Relaxed surfaces of TiNb6S8 (P2/m)

Miller indices refer to the conventional cell with roughly a = 5.7 Å, b = 3.3 Å, c = 13.0 Å, beta = 90.3°. A slab's termination, or an adsorbate's site, needn't be the most stable one. Unless it was free, the lattice is the bulk crystal's, which may come from another functional.

A (001) slab (12 Nb, 16 S and 2 Ti atoms), relaxed in RPBE with the first 20 atoms held:
30
Lattice="6.6599 0 0 -3.3299 5.7988 0 0 0 27.8475" pbc="T T F"
S 0 1.881 10.611
S 3.33 1.881 10.611
S -1.665 4.771 10.58
S 1.665 4.771 10.58
Nb 1.665 2.828 12.199
Nb 4.995 2.828 12.199
Nb 0 5.773 12.226
Nb 3.33 5.773 12.226
S -1.665 4.783 13.845
S 1.665 4.783 13.845
S 0 1.884 13.857
S 3.33 1.884 13.857
Nb 1.665 2.854 15.519
Nb 4.995 2.854 15.519
Nb 0 5.754 15.519
Nb 3.33 5.754 15.519
S 1.665 0.926 17.192
S 4.995 0.926 17.192
S 0 3.825 17.18
S 3.33 3.825 17.18
S 4.995 0.32 7.389
Ti 3.444 0.032 9.103
Ti 6.546 0.032 9.103
Nb 1.665 2.857 18.813
Nb 4.995 2.876 18.78
Nb -0.013 5.744 18.783
Nb 3.343 5.744 18.783
S 1.665 0.918 20.377
S -0.005 3.827 20.376
S 3.335 3.827 20.376

A (001) slab (12 Nb, 16 S and 2 Ti atoms), relaxed in RPBE with the first 19 atoms held:
30
Lattice="6.6599 0 0 -3.3299 5.7988 0 0 0 27.8475" pbc="T T F"
S 4.995 0.32 6.139
Ti 3.444 0.032 7.853
Ti 6.546 0.032 7.853
S -1.665 4.771 9.33
S 1.665 4.771 9.33
S 0 1.881 9.361
S 3.33 1.881 9.361
Nb 1.665 2.828 10.949
Nb 4.995 2.828 10.949
Nb 0 5.773 10.976
Nb 3.33 5.773 10.976
S 0 1.884 12.607
S 3.33 1.884 12.607
S -1.665 4.783 12.595
S 1.665 4.783 12.595
Nb 1.665 2.854 14.269
Nb 4.995 2.854 14.269
Nb 0 5.754 14.269
Nb 3.33 5.754 14.269
S 1.665 0.92 15.925
S -0.005 3.828 15.928
S 3.335 3.828 15.928
S 4.995 0.925 16.033
Nb 4.995 2.896 17.546
Nb -0.032 5.735 17.547
Nb 3.362 5.735 17.547
Nb 1.665 2.856 17.561
S 1.665 0.925 19.137
S 0.001 3.825 19.138
S 3.329 3.825 19.138

A (001) slab (12 Nb, 16 S and 2 Ti atoms), relaxed in RPBE with the first 23 atoms held:
30
Lattice="6.6599 0 0 -3.3299 5.7988 0 0 0 27.8475" pbc="T T F"
S 1.665 0.918 6.221
S -0.005 3.827 6.221
S 3.335 3.827 6.221
Nb 1.665 2.857 7.785
Nb 4.995 2.876 7.817
Nb -0.013 5.744 7.814
Nb 3.343 5.744 7.814
S 1.665 0.926 9.406
S 4.995 0.926 9.406
S 0 3.825 9.417
S 3.33 3.825 9.417
Nb 1.665 2.854 11.079
Nb 4.995 2.854 11.079
Nb 0 5.754 11.079
Nb 3.33 5.754 11.079
S 0 1.884 12.741
S 3.33 1.884 12.741
S -1.665 4.783 12.752
S 1.665 4.783 12.752
Nb 1.665 2.828 14.399
Nb 4.995 2.828 14.399
Nb 0 5.773 14.371
Nb 3.33 5.773 14.371
S -0.006 1.898 16.005
S 3.336 1.898 16.005
S 1.665 4.738 16.015
S -1.665 4.777 16.162
Ti 3.496 0.038 17.492
Ti 6.494 0.038 17.492
S 4.995 0.242 19.257

A (001) slab with H added as an adsorbate (1 H, 12 Nb, 16 S and 2 Ti atoms), relaxed in RPBE with the first 19 atoms held:
31
Lattice="6.6599 0 0 -3.3299 5.7988 0 0 0 27.8475" pbc="T T F"
S 4.995 0.32 6.139
Ti 3.444 0.032 7.853
Ti 6.546 0.032 7.853
S -1.665 4.771 9.33
S 1.665 4.771 9.33
S 0 1.881 9.361
S 3.33 1.881 9.361
Nb 1.665 2.828 10.949
Nb 4.995 2.828 10.949
Nb 0 5.773 10.976
Nb 3.33 5.773 10.976
S 0 1.884 12.607
S 3.33 1.884 12.607
S -1.665 4.783 12.595
S 1.665 4.783 12.595
Nb 1.665 2.854 14.269
Nb 4.995 2.854 14.269
Nb 0 5.754 14.269
Nb 3.33 5.754 14.269
S 1.665 0.925 15.929
S 0.001 3.825 15.934
S 3.329 3.825 15.934
S 4.995 0.924 15.958
Nb 1.665 2.854 17.572
Nb 4.994 2.876 17.556
Nb -0.014 5.746 17.556
Nb 3.343 5.745 17.556
H 4.992 0.915 18.497
S 1.665 0.926 19.142
S 0.002 3.823 19.143
S 3.327 3.823 19.143

A (001) slab with H added as an adsorbate (1 H, 12 Nb, 16 S and 2 Ti atoms), relaxed in RPBE with the first 23 atoms held:
31
Lattice="6.6599 0 0 -3.3299 5.7988 0 0 0 27.8475" pbc="T T F"
S 1.665 0.918 6.221
S -0.005 3.827 6.221
S 3.335 3.827 6.221
Nb 1.665 2.857 7.785
Nb 4.995 2.876 7.817
Nb -0.013 5.744 7.814
Nb 3.343 5.744 7.814
S 1.665 0.926 9.406
S 4.995 0.926 9.406
S 0 3.825 9.417
S 3.33 3.825 9.417
Nb 1.665 2.854 11.079
Nb 4.995 2.854 11.079
Nb 0 5.754 11.079
Nb 3.33 5.754 11.079
S 0 1.884 12.741
S 3.33 1.884 12.741
S -1.665 4.783 12.752
S 1.665 4.783 12.752
Nb 1.665 2.828 14.399
Nb 4.995 2.828 14.399
Nb 0 5.773 14.371
Nb 3.33 5.773 14.371
S -0.004 1.892 15.993
S 3.334 1.892 15.993
S 1.665 4.777 16.005
S -1.665 4.725 16.055
Ti -0.016 0.067 17.57
Ti 3.346 0.067 17.57
H 1.665 0.639 18.268
S 4.995 0.163 19.211
